Relaxed crystal structures

CuMg4O5 (P-1), relaxed in r2SCAN+U:
{"group": "P-1", "cell": {"a": 3, "b": 5.106, "c": 6.576, "alpha": 97.73, "beta": 102.41, "gamma": 104.19}, "sites": [["Cu", "1a", 0, 0, 0], ["Mg", "2i", 0.1977, 0.7974, 0.604], ["Mg", "2i", 0.4092, 0.604, 0.1983], ["O", "1h", 0.5, 0.5, 0.5], ["O", "2i", 0.1032, 0.9025, 0.3], ["O", "2i", 0.249, 0.6887, 0.8961]]}

CuMg4O5 (Pnnm), relaxed in r2SCAN:
{"group": "Pnnm", "cell": {"a": 15.001, "b": 3.013, "c": 4.151}, "sites": [["Cu", "2a", 0, 0, 0], ["Mg", "4g", 0.2006, 0.0837, 0], ["Mg", "4g", 0.3995, 0.0518, 0], ["O", "2b", 0, 0, 0.5], ["O", "4g", 0.1039, 0.5983, 0], ["O", "4g", 0.3, 0.5803, 0]]}

CuMg4O5 (C2/m), relaxed in r2SCAN+U:
{"group": "C2/m", "cell": {"a": 5.256, "b": 2.925, "c": 12.502, "beta": 102.23}, "sites": [["Cu", "2a", 0, 0, 0], ["Mg", "4i", 0.357, 0, 0.2019], ["Mg", "4i", 0.7853, 0, 0.4007], ["O", "4i", 0.6322, 0, 0.1064], ["O", "4i", 0.0706, 0, 0.3014], ["O", "2d", 0, 0.5, 0.5]]}

CuMg4O5 (C2), relaxed in r2SCAN+U:
{"group": "C2", "cell": {"a": 5.105, "b": 3, "c": 24.605, "beta": 95.86}, "sites": [["Cu", "4c", 0.2388, 0.368, 0.052], ["Mg", "4c", 0.1573, 0.7487, 0.1528], ["Mg", "4c", 0.5412, 0.748, 0.2521], ["Mg", "4c", 0.9247, 0.748, 0.3512], ["Mg", "4c", 0.3082, 0.748, 0.4504], ["O", "2a", 0, 0.0251, 0], ["O", "4c", 0.9713, 0.236, 0.105], ["O", "4c", 0.3494, 0.248, 0.2025], ["O", "4c", 0.7329, 0.248, 0.3016], ["O", "4c", 0.1165, 0.248, 0.4008], ["O", "2b", 0, 0.748, 0.5]]}
